Relaxed structures: W3Pb on amorphous SiO2

The learned potential PET-MAD made the oxide and the electrode by melting and quenching. DFT then relaxed the atoms toward forces of 0.1 eV/Å.

A periodic stack of oxide and electrode (O68Pb16Si34W46), relaxed in r2SCAN:
164
Lattice="10.5 0 0 0 10.5 0 0 0 26.4413" pbc="T T T"
O 1.728 3.605 0.026
Si 5.35 1.495 0.07
Si 2.205 7.709 0.175
O 6.48 8.133 0.197
O 3.945 2.228 0.325
O 1.727 6.162 0.334
Si 5.004 8.85 0.38
O 8.989 9.222 0.396
O 8.26 3.577 0.615
Si 2.732 2.96 1.089
Si 7.865 8.292 1.066
O 6.425 1.749 1.247
O 1.81 8.7 1.402
O 8.625 6.913 1.542
Si 7.775 2.478 1.774
O 1.79 1.942 1.909
O 4.677 8.96 1.952
O 8.878 1.325 2.14
O 3.372 4.035 2.131
O 7.351 8.988 2.423
Si 1.564 9.26 2.929
O 10.485 9.752 2.94
Si 5.848 9.118 3.015
Si 8.944 6.526 3.078
O 7.39 3.154 3.211
Si 9.556 0.527 3.413
O 2.336 0.085 3.521
Si 1.712 1.61 3.495
O 10.128 5.428 3.517
O 5.831 0.062 3.707
Si 3.515 4.007 3.749
O 7.567 6.073 3.815
O 2.18 8.034 3.822
O 0.179 1.547 4.042
O 5.592 7.909 4.026
O 9.631 7.633 4.124
O 4.989 3.563 4.201
O 2.506 2.81 4.265
O 3.252 5.522 4.288
O 8.392 0.136 4.513
Si 6.501 3.17 4.581
Si 10.322 6.35 4.922
Si 2.726 6.941 4.893
Si 6.817 0.233 4.994
O 6.556 1.771 5.426
Si 7.571 5.793 5.429
O 7.059 4.281 5.625
O 1.281 6.495 5.589
Si 5.537 8.003 5.629
O 3.925 7.595 5.856
O 9.13 5.888 5.963
O 6.244 9.49 5.969
O 6.576 6.859 6.188
Pb 1.284 9.601 7.916
Pb 2.651 2.576 7.965
Pb 8.344 0.94 8.384
Pb 0.173 6.3 8.601
Pb 4.957 5.089 8.792
W 7.213 7.977 9.312
W 5.786 2.193 9.427
W 8.61 3.859 9.504
W 4.505 8.254 9.772
W 3.762 0.405 9.942
W 0.949 1.063 10.111
W 0.617 3.776 10.123
W 9.451 9.335 10.323
W 6.495 10.1 10.306
W 2.835 6.194 10.484
W 8.525 6.144 10.705
W 2.047 9.111 10.7
W 3.173 2.918 10.89
W 6.567 4.182 11.079
W 8.694 1.979 11.259
W 0.425 7.276 11.392
W 5.844 6.973 11.521
W 5.274 1.744 11.834
W 1.729 4.826 12.287
W 0.846 2.251 12.415
W 9.354 4.201 12.414
W 4.838 9.309 12.373
W 10.45 10.246 12.541
W 2.762 0.356 12.572
W 4.604 4.868 12.633
W 2.961 7.431 12.724
Pb 8.548 8.103 12.783
Pb 7.335 0.251 13.052
W 6.962 3.076 13.522
W 7.299 5.806 13.608
W 3.246 2.86 13.734
W 0.044 6.239 13.828
W 9.388 1.927 14.213
W 0.914 8.64 14.374
W 4.995 6.908 14.468
W 5.007 1.177 14.592
W 0.675 3.721 14.735
W 2.768 5.517 14.66
W 1.438 0.914 14.922
W 6.686 8.792 14.95
W 9.334 10.021 15.234
Pb 3.602 9.303 15.284
W 5.335 4.084 15.366
W 8.533 4.513 15.478
W 8.992 7.388 15.674
W 7.286 1.658 15.782
W 2.762 3.142 16.21
W 0.708 5.809 16.276
W 6.679 6.276 16.35
Pb 10.18 1.858 17.23
Pb 3.905 6.043 17.335
Pb 4.795 1.595 17.485
Pb 0.505 8.812 17.492
Pb 7.372 9.247 17.671
Pb 6.981 3.715 17.957
Pb 9.055 6.046 18.413
Pb 1.441 4.35 18.665
O 3.307 9.9 20.277
O 3.294 2.258 20.496
O 4.571 4.747 20.5
O 7.813 0.649 20.587
O 4.962 7.509 20.622
O 9.898 9.3 20.729
Si 4.49 9.034 21.034
Si 2.912 0.796 21.091
O 5.758 2.48 21.087
O 5.576 10.256 21.113
O 1.304 0.736 21.212
Si 4.349 3.286 21.22
Si 6.478 1.087 21.416
Si 4.872 6.068 21.441
Si 8.559 9.972 21.424
Si 0.336 10.117 21.833
O 7.5 8.931 22.098
O 6.175 5.6 22.369
O 3.596 6.141 22.46
O 3.925 8.757 22.534
O 9.508 0.252 22.551
O 3.656 0.798 22.564
O 3.8 3.595 22.733
O 7.047 1.306 22.929
O 1.133 9.203 22.889
Si 4.072 10.031 23.515
Si 3.528 4.971 23.592
Si 6.906 8.825 23.627
O 5.657 9.878 23.946
Si 6.244 5.826 24.023
O 6.235 7.435 24.022
Si 7.396 1.823 24.413
O 8.391 3.098 24.411
O 2.111 5.031 24.371
O 8.293 8.95 24.44
Si 1.386 9.46 24.47
O 4.829 5.21 24.575
O 2.893 10.081 24.642
O 7.48 5.343 24.988
O 5.97 2.108 25.139
O 0.14 10.309 25.078
O 1.387 8.075 25.267
O 8.178 0.792 25.386
Si 9.084 9.972 25.407
O 10.111 4.861 25.547
Si 8.583 4.239 25.558
Si 1.244 4.96 25.764
O 3.802 7.919 26.257
O 5.07 10.403 26.372

A periodic stack of oxide and electrode (O68Pb16Si34W46), relaxed in r2SCAN:
164
Lattice="10.5 0 0 0 10.5 0 0 0 27.1748" pbc="T T T"
O 3.952 0.085 0.029
O 1.519 5.869 0.24
O 3.027 3.743 0.663
O 5.729 8.753 0.798
Si 7.157 8.015 0.868
O 8.316 9.124 1.07
O 10.472 7.741 1.282
Si 4.665 9.871 1.263
Si 0.844 6.419 1.613
Si 9.686 9.013 1.925
O 10.475 10.424 1.898
O 2.075 1.572 2.005
O 3.451 9.057 1.966
O 5.427 0.504 2.125
Si 2.888 2.997 2.117
O 7.108 6.903 2.078
O 10.475 5.219 2.297
Si 0.684 1.114 2.742
O 1.97 6.926 2.666
O 4.325 2.737 2.797
O 4.563 6.77 2.772
O 10.344 2.521 2.892
Si 3.294 7.778 2.937
O 2.038 3.92 3.148
Si 0.42 4.005 3.309
Si 6.038 7.201 3.257
Si 5.118 1.451 3.399
O 9.272 8.69 3.439
O 6.159 8.837 3.581
O 0.949 0.486 4.22
O 6.441 1.966 4.173
O 4.144 0.574 4.373
O 3.294 8.412 4.42
O 7.961 4.094 4.821
O 0.018 4.376 4.828
O 6.274 6.869 4.86
O 9.212 6.587 4.96
Si 9.285 8.188 4.958
Si 6.412 8.51 5.184
Si 3.795 9.737 5.212
Si 7.34 2.671 5.344
Si 9.15 5.036 5.455
O 0.125 8.82 5.621
O 7.925 8.795 5.68
Si 0.919 10.257 5.667
O 8.543 1.661 5.816
O 5.211 9.291 5.965
O 2.479 10.063 6.12
O 6.446 2.945 6.655
O 0.154 0.645 6.779
O 9.047 5.076 7.051
Si 9.067 0.946 7.224
Pb 2.785 4.59 7.661
Pb 3.839 1.696 7.882
Pb 3.899 7.41 8.097
W 6.681 3.113 8.557
W 8.463 5.131 8.919
Pb 10.004 8.062 8.93
W 8.114 0.24 9.349
W 7.079 7.982 9.408
W 4.863 9.778 9.374
W 5.816 5.462 9.53
W 9.128 2.621 9.724
W 0.262 0.325 9.804
W 0.447 5.434 9.779
W 1.599 3.088 9.897
W 2.846 0.694 10.334
W 5.901 1.345 10.351
W 4.338 3.478 10.353
W 2.139 8.662 10.417
W 2.954 5.773 10.515
W 4.974 7.57 10.902
W 7.062 3.854 11.262
W 8.208 6.621 11.4
W 6.967 9.307 11.585
W 9.69 4.316 11.724
W 9.742 9.473 11.741
W 0.503 7.053 11.911
W 8.429 1.383 12.02
W 0.53 1.846 11.987
W 4.49 9.988 12.268
W 3.278 2.249 12.378
W 4.852 5.143 12.396
W 1.769 4.594 12.58
W 1.813 9.991 12.651
W 3.095 7.417 12.85
W 5.899 2.301 13.111
W 5.741 7.444 13.496
W 8.379 8.018 13.646
W 7.275 4.743 13.663
W 9.688 3.207 14.138
W 9.805 0.297 14.176
W 9.982 5.845 14.168
W 0.726 8.175 14.238
W 6.622 9.973 14.219
W 1.571 2.04 14.439
W 3.916 3.739 14.432
W 4.268 0.847 14.539
W 7.748 1.69 14.946
W 3.609 8.942 14.954
W 1.47 4.581 15.189
W 1.528 10.136 15.682
Pb 4.048 6.33 15.929
Pb 7.161 6.833 16.143
Pb 5.862 3.371 16.555
Pb 8.882 9.388 16.644
Pb 9.074 4.548 16.836
Pb 10.338 1.784 16.931
Pb 0.543 7.042 16.957
Pb 5.606 10.131 16.984
Pb 3.086 1.905 17.131
Pb 2.973 8.777 17.987
Pb 2.513 4.843 18.071
Pb 7.541 1.59 18.29
O 0.402 3.086 19.823
O 2.649 2.049 20.756
O 0.551 0.471 20.946
O 5.127 0.839 20.86
Si 1.049 2.016 20.938
O 8.713 4.183 20.934
O 6.215 5.602 20.88
O 0.266 8.201 20.995
Si 10.319 4.037 21.061
O 0.423 5.528 21.348
Si 4.109 2.035 21.417
O 4.784 3.479 21.399
Si 7.699 5.308 21.545
O 8.591 6.655 21.616
Si 10.197 6.908 21.818
Si 0.454 9.61 21.831
Si 5.481 4.747 22.114
O 0.444 2.964 22.152
Si 5.123 0.163 22.367
O 4.428 9.207 22.488
O 1.796 9.458 22.73
O 9.592 9.654 22.743
O 4.063 1.341 22.906
O 6.961 4.589 22.856
O 4.385 5.329 23.131
O 6.518 0.25 23.175
O 10.366 7.296 23.414
Si 3.141 8.962 23.482
O 3.059 7.409 23.925
Si 9.431 8.543 23.948
O 7.97 7.869 24.138
O 0.237 1.455 24.345
Si 4.064 6.239 24.441
Si 6.637 0.355 24.808
O 3.422 9.83 24.799
O 5.481 6.924 24.861
O 8.119 0.908 25.201
Si 6.772 7.82 25.237
O 9.864 9.45 25.243
Si 9.721 0.594 25.35
O 5.349 1.202 25.332
O 6.375 9.378 25.41
O 2.656 1.661 25.613
Si 1.099 2.084 25.635
O 3.361 5.336 25.611
Si 3.862 0.597 25.701
O 1.212 3.689 25.908
O 0.023 1.275 26.641
O 7.366 7.257 26.631
Si 2.304 4.654 26.679

A periodic stack of oxide and electrode (O68Pb16Si34W46), relaxed in r2SCAN:
164
Lattice="10.5 0 0 0 10.5 0 0 0 27.8516" pbc="T T T"
Si 3.094 5.093 0.124
Si 1.603 9.337 0.16
O 0.763 1.934 0.3
O 0.967 7.88 0.343
Si 0.383 6.395 0.534
O 1.576 5.305 0.672
O 6.53 8.043 1.097
O 3.917 4.19 1.21
Si 3.973 2.553 1.304
O 1.483 10.229 1.508
Si 1.235 1.326 1.746
O 9.853 6.472 1.754
O 5.25 1.908 2.036
O 2.638 2.059 2.086
O 7.111 10.467 2.273
Si 6.889 8.839 2.454
O 0.108 1.552 2.891
Si 6.319 1.199 3.021
O 8.252 8.16 3.08
Si 9.389 6.984 3.203
O 5.487 8.664 3.272
O 7.172 2.436 3.639
O 8.765 5.688 3.938
O 0.264 7.341 4.028
O 3.211 10.281 4.062
O 5.67 0.464 4.322
Si 4.709 9.641 4.312
Si 10.401 1.981 4.458
O 10.445 3.611 4.509
O 4.603 4.454 4.884
Si 9.456 4.776 5.084
O 2.216 5.565 5.074
O 1.137 1.25 5.21
O 8.949 1.618 5.193
Si 7.59 2.617 5.211
Si 1.027 6.664 5.324
Si 2.638 0.631 5.375
O 3.653 1.889 5.569
O 4.579 8.773 5.652
O 8.197 4.021 5.762
Si 4.625 3.128 5.895
Si 3.603 5.318 5.925
O 10.327 5.775 6.035
O 6.173 2.564 6.071
O 1.703 7.871 6.139
Si 3.25 8.353 6.583
O 2.687 10.073 6.59
O 3.878 6.706 6.688
O 3.797 4.046 7.03
Pb 7.619 9.711 7.025
Pb 0.106 0.382 8.461
Pb 9.171 7.784 8.822
Pb 3.488 9.205 9.081
Pb 5.718 6.076 9.34
W 7.839 0.567 9.58
W 6.313 3.194 9.819
W 6.443 8.855 9.863
W 5.242 0.812 10.014
Pb 2.364 6.108 10.185
W 3.906 3.524 10.408
W 2.553 1.095 10.627
Pb 9.297 4.304 10.771
W 1.168 9.149 10.9
W 10.384 1.454 11.194
W 10.335 6.918 11.262
W 9.027 9.635 11.395
W 7.636 1.931 11.738
W 7.658 7.145 11.668
W 6.331 4.689 12.012
W 6.323 9.949 12.088
W 4.983 2.23 12.331
W 5.017 7.5 12.272
W 3.714 5.046 12.616
W 3.629 10.272 12.551
W 2.32 2.604 12.821
W 2.361 7.837 12.856
W 1.029 5.372 13.106
W 0.958 0.092 13.168
W 10.189 2.937 13.429
W 10.124 8.159 13.48
W 8.851 0.499 13.731
W 8.835 5.723 13.696
W 7.524 3.344 14.019
W 7.545 8.521 14.023
W 6.229 0.952 14.336
W 6.163 6.157 14.261
W 4.832 3.676 14.669
W 3.389 1.156 14.806
W 3.449 6.423 14.921
Pb 4.742 9.141 15.104
W 2.12 4.015 15.17
W 1.986 9.145 15.185
W 0.788 6.783 15.429
W 0.825 1.605 15.455
W 10.032 4.286 15.678
W 9.937 9.641 15.827
W 8.73 1.861 16.011
W 8.633 7.107 16.052
W 7.345 10.043 16.248
W 7.36 4.691 16.317
W 6.145 2.124 16.57
W 6.14 7.436 16.647
W 4.798 5.127 16.802
Pb 3.332 2.662 17.418
Pb 2.99 7.373 17.752
Pb 1.655 10.401 17.841
Pb 10.287 5.831 18.233
Pb 8.528 3.155 18.525
Pb 5.494 9.76 18.535
Pb 8.678 8.857 18.567
Pb 7.068 6.051 19.071
O 8.202 1.066 20.758
O 0.086 2.332 20.935
O 0.241 10.177 21.215
Si 9.772 0.982 21.36
O 0.75 7.494 21.382
O 1.291 4.744 21.578
Si 0.493 3.399 22.083
Si 0.486 8.892 22.211
Si 7.583 0.962 22.317
Si 1.292 6.228 22.277
O 6.649 10.127 22.271
O 2.767 6.639 22.831
O 9.147 1.012 22.877
O 9.669 3.944 22.881
O 9.595 8.761 23.027
O 1.325 2.506 23.165
O 4.533 8.578 23.178
O 1.825 9.047 23.163
O 6.743 2.003 23.261
O 0.269 6.189 23.541
Si 5.894 9.38 23.524
Si 3.056 8.043 23.625
O 7.093 8.401 24.065
Si 10.022 4.893 24.161
Si 8.67 8.789 24.342
O 5.455 0.096 24.522
Si 6.034 1.619 24.695
Si 1.134 2.615 24.779
O 8.71 5.295 25.002
O 8.639 10.255 25.004
O 4.942 2.716 25.134
O 0.658 4.143 25.052
O 3.04 7.782 25.231
O 2.496 2.112 25.448
O 9.316 7.801 25.424
O 0.012 1.722 25.503
O 7.035 1.537 25.962
Si 8.838 6.446 26.148
Si 3.729 2.795 26.208
Si 7.974 0.295 26.377
O 5.304 8.11 26.482
O 3.268 4.304 26.561
Si 3.74 7.874 26.701
O 0.823 10.133 26.839
O 7.466 6.768 26.909
Si 0.073 1.06 26.971
O 10.014 5.953 27.109
O 7.306 9.523 27.061
O 9.048 0.843 27.431
Si 6.651 8.096 27.354
O 3.131 9.12 27.534
O 4.03 2.027 27.604
O 3.644 6.566 27.646

A periodic stack of oxide and electrode (O68Pb16Si34W46), relaxed in r2SCAN:
164
Lattice="10.5 0 0 0 10.5 0 0 0 26.7771" pbc="T T T"
Si 1.331 1.884 0.143
O 3.385 8.316 0.186
Si 7.312 3.621 0.327
O 5.996 4.547 0.406
O 10.427 2.39 0.78
O 8.629 4.363 0.904
Si 4.514 4.99 0.864
O 8.084 8.499 0.999
O 7.117 2.291 1.237
O 2.454 1.77 1.266
O 0.668 4.854 1.438
Si 9.981 3.749 1.536
O 4.516 6.413 1.649
Si 3.458 7.642 1.673
O 3.906 3.877 1.857
O 2.006 7.073 2.115
O 4.86 1.407 2.152
Si 3.558 2.36 2.268
O 9.869 6.952 2.314
Si 8.982 8.294 2.316
Si 0.755 6.124 2.452
O 9.993 9.54 2.492
Si 6.352 1.844 2.587
O 3.925 8.782 2.715
O 9.76 3.463 3.123
O 7.168 0.665 3.35
O 0.839 0.956 3.533
O 7.981 8.364 3.585
O 6.168 3.072 3.66
O 3.006 2.364 3.79
O 7.295 5.821 3.821
O 0.827 5.44 3.937
Si 10.47 10.153 3.895
Si 4.357 8.887 4.271
Si 10.46 4.142 4.427
Si 7.071 7.346 4.413
O 5.575 7.866 4.525
Si 1.75 1.766 4.604
O 4.675 10.397 4.742
O 0.79 9.098 4.801
O 9.265 0.044 4.877
Si 7.801 0.629 4.865
O 0.885 3.032 5.175
Si 6.456 2.95 5.259
Si 7.816 5.348 5.321
O 3.151 8.493 5.254
O 7.874 2.167 5.375
O 9.273 4.677 5.399
O 2.155 0.645 5.725
O 7.69 6.892 5.894
Si 1.984 9.485 5.852
O 6.857 10.369 5.949
O 5.328 2.063 5.999
O 6.678 4.385 5.953
Si 5.318 0.427 6.158
O 4.637 0.003 7.537
Pb 10.427 6.707 7.643
Pb 2.305 8.519 8.249
Pb 9 0.427 8.549
Pb 1.056 3.883 8.51
Pb 5.347 3.159 8.872
Pb 7.406 6.707 9.202
W 4.265 0.47 9.475
W 1.109 0.396 9.846
W 1.968 6.402 10.203
W 4.76 7.416 10.172
W 10.258 8.427 10.193
W 2.883 2.548 10.284
W 9.867 5.638 10.325
W 6.825 1.1 10.392
W 7.576 9.215 10.631
W 9.799 2.889 10.684
W 7.334 4.178 10.78
W 4.276 4.977 10.878
W 2.313 8.876 11.068
W 9.524 0.426 11.555
W 1.351 4.334 11.727
W 4.704 9.539 11.75
W 5.013 2.181 11.869
W 2.043 1.034 12.157
W 6.309 7.146 12.228
W 8.88 8.007 12.53
W 7.929 2.495 12.588
W 9.087 5.128 12.727
W 0.94 6.943 12.661
W 3.623 6.569 12.804
W 5.993 4.608 13.035
W 6.906 10.35 13.013
W 3.27 3.331 13.478
W 0.09 2.642 13.553
W 0.081 9.788 13.627
W 2.575 9.078 13.73
W 4.328 0.56 13.888
W 6.194 2.434 14.531
W 1.286 4.973 14.493
W 5.177 8.286 14.463
W 8.797 0.936 14.755
W 7.058 6.332 14.777
W 8.586 4.095 14.905
W 9.948 6.899 14.888
W 7.998 8.861 14.896
W 1.708 1.024 15.003
W 4.359 5.258 14.98
W 2.416 7.169 15.54
W 6.243 0.04 15.896
W 0.532 9.12 16.036
W 4.195 1.665 16.159
W 3.513 9.64 16.199
Pb 10.351 2.639 16.692
Pb 7.052 2.83 17.282
Pb 3.131 4.162 17.316
Pb 5.024 7.117 17.327
Pb 8.166 6.825 17.462
Pb 0.522 5.694 17.563
Pb 8.666 10.111 17.648
Pb 1.895 0.905 18.083
Pb 2.017 8.228 18.504
Pb 5.352 10.327 18.646
O 4.858 3.521 19.971
O 7.45 2.766 20.884
O 2.595 1.828 21.049
O 10.289 2.868 21.001
Si 3.685 3.095 21.093
Si 6.046 3.578 21.163
O 2.38 4.132 21.258
Si 1.349 2.85 21.548
O 9.03 0.665 21.56
Si 8.85 2.281 21.611
O 6.437 5.102 21.562
O 10.467 8.828 21.603
O 8.546 6.676 21.705
O 4.904 2.988 22.231
Si 9.582 7.69 22.419
Si 9.712 10.036 22.483
Si 7.304 6.031 22.561
O 1.14 2.575 23.125
O 8.591 2.665 23.153
O 6.468 7.251 23.225
O 8.717 8.909 23.155
O 10.447 6.827 23.484
O 0.045 0.198 23.709
O 7.903 5.13 23.762
O 2.146 4.707 24.07
Si 8.55 3.764 24.332
Si 1.112 3.52 24.418
O 4.724 9.024 24.497
O 3.071 7.043 24.609
Si 6.091 8.081 24.56
O 10.095 3.993 24.754
Si 0.165 7.216 25.053
O 0.909 8.654 25.095
Si 0.269 10.122 25.223
Si 2.493 5.703 25.275
O 7.185 8.97 25.296
Si 4.027 7.951 25.527
O 7.647 3.238 25.561
O 5.434 7.089 25.7
O 1.752 2.909 25.755
O 9.225 7.361 25.763
O 1.049 6.158 25.878
O 9.375 10.019 26.029
O 1.238 0.484 26.145
Si 8.451 8.714 26.223
O 3.493 5.124 26.386

A periodic stack of oxide and electrode (O68Pb16Si34W46), relaxed in r2SCAN:
164
Lattice="10.5 0 0 0 10.5 0 0 0 27.3591" pbc="T T T"
O 5.45 4.403 0.078
Si 0.479 6.071 0.285
O 1.134 1.784 0.477
Si 0.191 3.123 0.648
O 4.412 7.987 0.72
O 7.168 9.503 0.793
O 0.708 4.613 0.971
O 0.649 9.724 1.009
O 0.025 7.166 1.397
Si 5.378 5.088 1.528
O 6.621 6.196 1.693
O 9.613 2.859 1.842
O 3.891 5.693 1.771
Si 3.733 7.309 2.01
Si 0.761 8.47 2.039
O 6.158 0.757 2.292
O 2.279 7.959 2.269
Si 7.276 10.035 2.288
O 8.764 0.11 2.595
O 5.965 4.251 2.845
Si 7.096 5.459 3.101
O 8.625 4.958 3.151
Si 9.426 3.557 3.297
O 4.598 7.602 3.314
O 6.987 8.851 3.379
O 0.097 8.993 3.441
Si 5.353 1.032 3.644
Si 9.862 10.416 3.789
O 0.554 1.051 3.936
O 3.998 1.874 3.963
O 0.392 3.672 4.023
Si 5.933 7.853 4.161
O 4.921 10.061 4.168
O 8.567 2.622 4.287
O 6.767 6.453 4.334
O 6.421 1.564 4.725
Si 0.761 2.362 4.928
O 8.988 0.137 5.169
Si 3.56 1.719 5.561
Si 8.78 1.708 5.631
O 2.185 2.507 5.647
O 5.339 8.216 5.678
Si 4.817 9.752 5.768
O 3.433 0.128 6.046
O 10.226 2.201 6.175
Si 6.179 1.556 6.333
O 4.765 2.364 6.495
O 5.905 0.004 6.729
O 7.668 1.988 6.799
Pb 9.862 4.412 8.841
Pb 9.276 7.771 8.935
Pb 5.861 7.644 9.382
Pb 2.953 2.407 9.506
Pb 6.194 3.204 9.896
Pb 2.6 6.33 9.905
Pb 7.262 0.045 9.997
Pb 3.74 9.907 10.079
Pb 10.382 1.225 10.294
W 7.517 5.716 10.776
W 10.192 6.12 11.265
W 0.542 8.585 11.419
W 1.17 3.879 11.473
W 8.94 3.794 11.646
W 8.182 7.954 11.721
W 3.779 3.989 11.912
W 4.939 1.394 12.117
W 5.012 6.903 12.123
W 2.389 1.482 12.528
W 7.536 1.76 12.486
W 6.054 9.325 12.492
W 2.996 8.74 12.64
W 9.163 10.194 12.642
W 6.282 4.204 12.734
W 2.2 6.294 12.878
W 10.363 2.194 13.364
W 10.268 4.952 13.716
W 7.454 6.309 13.717
W 0.031 7.601 13.741
W 2.202 3.897 13.999
W 0.967 10.066 14.041
W 4.359 5.694 14.38
W 3.892 0.004 14.482
W 5.016 2.711 14.467
W 8.196 3.374 14.545
W 6.722 0.523 14.572
W 8.224 8.719 14.602
W 5.335 8.283 14.738
W 2.53 8.123 15.277
W 1.979 1.759 15.383
W 9.496 0.728 15.495
W 1.454 5.84 15.824
W 6.292 4.597 15.957
W 9.251 5.983 15.985
W 10.357 3.256 16.279
W 3.213 3.93 16.436
W 10.327 8.479 16.359
W 6.842 7.039 16.544
W 4.548 1.365 16.698
W 7.407 1.963 16.722
W 2.006 10.178 16.747
W 4.284 6.412 16.884
W 7.268 9.63 16.91
W 4.585 9.274 17.012
W 8.314 4.199 17.634
Pb 2.048 7.662 18.297
Pb 2.071 2.12 18.388
Pb 9.7 0.332 18.5
Pb 5.291 3.804 18.665
Pb 8.867 7.516 18.714
Pb 6.074 0.566 19.214
Pb 5.751 7.651 19.298
O 8.578 4.283 20.072
O 0.479 5.545 20.559
O 0.466 2.821 20.701
Si 10.109 4.186 20.813
O 1.645 0.416 21.617
O 1.71 8.038 21.643
Si 7.897 4.595 21.653
O 7.831 6.198 21.836
Si 1.144 6.47 21.784
Si 0.754 1.773 21.939
O 8.796 8.63 21.941
O 9.768 1.062 22.167
O 6.588 3.869 22.247
O 9.34 4.118 22.285
O 2.276 5.419 22.319
Si 1.574 9.488 22.455
Si 9.264 10.056 22.645
Si 8.847 7.164 22.68
O 10.379 6.645 22.759
O 1.548 2.816 23
O 4.072 3.598 23.181
Si 2.53 4.135 23.313
O 0.161 9.517 23.296
O 7.877 10.34 23.402
Si 5.65 3.334 23.499
O 2.648 9.685 23.647
O 6.012 1.754 23.753
O 8.395 7.011 24.22
Si 7.275 0.951 24.384
O 8.494 1.991 24.695
O 2.293 4.889 24.769
O 6.022 4.103 24.862
O 1.753 7.664 24.912
Si 2.208 9.237 25.149
Si 2.488 6.326 25.527
O 4.064 6.69 25.691
O 6.994 0.165 25.779
Si 8.581 6.781 25.809
O 1.167 10.261 25.89
O 3.54 9.266 26.049
O 6.011 8.329 26.051
Si 8.824 2.224 26.258
Si 6.647 4.302 26.34
O 7.476 5.688 26.288
O 9.97 6.163 26.38
O 8.515 8.318 26.356
O 10.012 3.275 26.532
Si 4.508 8.047 26.48
Si 7.214 9.259 26.581
O 7.489 2.982 26.818
O 9.426 0.818 26.906
O 1.955 6.337 27.054
Si 0.489 0.376 27.247

A periodic stack of oxide and electrode (O68Pb16Si34W46), relaxed in r2SCAN:
164
Lattice="10.5 0 0 0 10.5 0 0 0 25.3807" pbc="T T T"
Si 6.492 0.328 0.012
Si 6.367 5.605 0.335
O 8.766 3.369 0.507
Si 3.623 6.73 0.464
O 2.767 5.389 0.846
O 5.167 0.113 0.926
Si 3.812 1.043 0.922
O 5.134 6.438 0.907
O 7.764 0.238 0.994
Si 0.12 7.891 0.953
O 9.002 8.046 0.996
O 0.405 6.303 1.06
O 2.529 0.118 1.234
O 0.71 3.625 1.313
O 3.152 8.04 1.254
O 7.544 5.76 1.445
Si 1.351 5.113 1.581
Si 9.717 3.129 1.794
O 3.876 2.221 2.045
Si 8.166 7.125 2.034
Si 2.427 9.232 2.047
O 0.865 8.765 2.121
O 9.578 1.57 2.325
Si 8.082 0.872 2.444
O 7.133 2.159 2.657
O 6.973 7.986 2.694
O 9.233 4.125 2.971
O 9.296 6.846 3.148
O 1.44 5.178 3.198
O 5.418 4.017 3.387
O 3.195 9.578 3.45
Si 4.215 2.856 3.51
O 7.724 10.305 3.637
O 3.191 7.075 3.911
Si 6.523 2.906 3.952
Si 7.058 8.852 4.058
O 2.86 3.273 4.298
O 5.252 1.921 4.426
Si 3.867 8.496 4.468
Si 9.205 4.142 4.588
Si 1.65 4.33 4.564
O 5.482 8.805 4.591
Si 9.4 7.082 4.733
O 7.791 3.33 4.911
O 0.227 3.611 4.978
O 0.455 7.491 5.063
O 8.179 8.149 5.064
Si 2.049 7.05 5.155
O 9.059 5.592 5.32
O 2.035 5.49 5.656
O 2.911 8.313 5.849
Pb 5.275 3.906 7.275
Pb 3.204 1.11 7.513
Pb 6.449 0.921 7.567
Pb 5.317 7.975 7.814
Pb 9.899 2.007 7.85
Pb 0.461 9.625 8.618
W 8.633 5.205 9.222
W 2.856 3.759 9.268
W 4.451 9.81 9.909
W 7.025 9.968 9.885
W 4.856 2.05 9.958
W 7.59 2.684 10.031
W 5.767 4.588 9.951
W 3.944 6.453 10.028
W 1.833 1.316 10.134
W 1.219 5.662 10.122
W 9.729 7.553 10.103
W 10.345 3.455 10.309
W 6.72 7.207 10.342
W 2.302 8.374 10.685
W 9.216 0.798 10.773
W 8.474 5.316 11.648
W 3.072 3.586 11.75
W 8.301 8.784 11.913
W 0.539 9.807 11.927
W 3.358 0.584 12.064
W 5.096 8.451 12.065
W 6.499 0.577 12.165
W 5.743 3.08 12.316
W 0.731 1.955 12.431
W 5.489 5.726 12.367
W 2.89 6.243 12.435
W 0.204 7.104 12.431
W 8.502 2.778 12.601
W 0.506 4.534 12.673
W 2.379 8.63 13.359
W 7.556 6.956 13.537
W 9.178 0.341 13.67
W 7.054 4.234 14.339
W 4.475 10.202 14.298
W 1.703 0.459 14.358
W 4.409 2.259 14.446
W 7.042 9.3 14.436
W 4.334 4.869 14.536
W 9.729 8.315 14.471
W 6.915 1.505 14.677
W 1.923 3.525 14.677
W 9.672 5.413 14.745
W 4.777 7.459 14.651
W 9.931 2.692 14.769
W 1.868 6.275 14.82
W 2.746 8.822 15.837
Pb 9.831 0.175 16.617
Pb 7.372 6.784 16.559
Pb 2.666 1.388 16.933
Pb 8.348 3.483 17.01
Pb 5.691 9.868 16.994
Pb 5.261 3.258 17.089
Pb 0.289 7.479 17.177
Pb 0.931 4.415 17.284
Pb 3.901 6.218 17.269
Pb 3.098 9.154 18.676
O 7.357 0.124 19.653
O 9.204 2.002 19.925
O 1.579 2.292 20.082
O 6.478 7.777 20.083
O 4.209 3.021 20.332
O 6.769 2.799 20.381
Si 7.75 1.51 20.5
Si 6.85 9.303 20.521
O 1.178 6.187 20.613
Si 0.063 2.369 20.723
O 5.641 5.249 20.76
Si 5.542 3.638 21.039
Si 2.852 2.601 21.093
O 10.391 3.887 21.335
Si 6.285 6.647 21.308
O 5.796 10.017 21.593
Si 1.114 4.904 21.684
O 7.989 9.117 21.718
O 0.143 1.209 21.824
O 2.918 7.77 21.836
O 2.399 3.945 21.893
O 7.713 6.19 21.949
Si 1.415 7.218 21.892
O 7.74 1.14 22.112
O 3.176 1.377 22.104
O 0.473 8.482 22.228
O 5.375 7.435 22.412
Si 7.121 10.2 22.609
O 5.37 3.384 22.653
O 1.146 5.965 22.946
Si 3.988 8.041 23.018
Si 0.088 1.015 23.403
Si 3.078 0.584 23.516
O 7.75 3.423 23.464
Si 8.286 6.285 23.471
O 3.812 9.62 23.467
Si 10.16 8.731 23.618
O 8.959 7.705 23.679
O 9.596 10.265 23.733
O 1.511 0.451 23.881
O 10.213 2.473 23.999
Si 6.253 3.177 23.995
O 9.378 5.159 23.959
O 6.776 9.827 24.136
Si 9.094 3.601 24.321
O 3.601 7.093 24.272
O 6.966 6.274 24.387
O 6.289 1.715 24.625
O 3.648 1.508 24.745
O 0.622 8.438 24.894
O 5.868 4.137 25.248
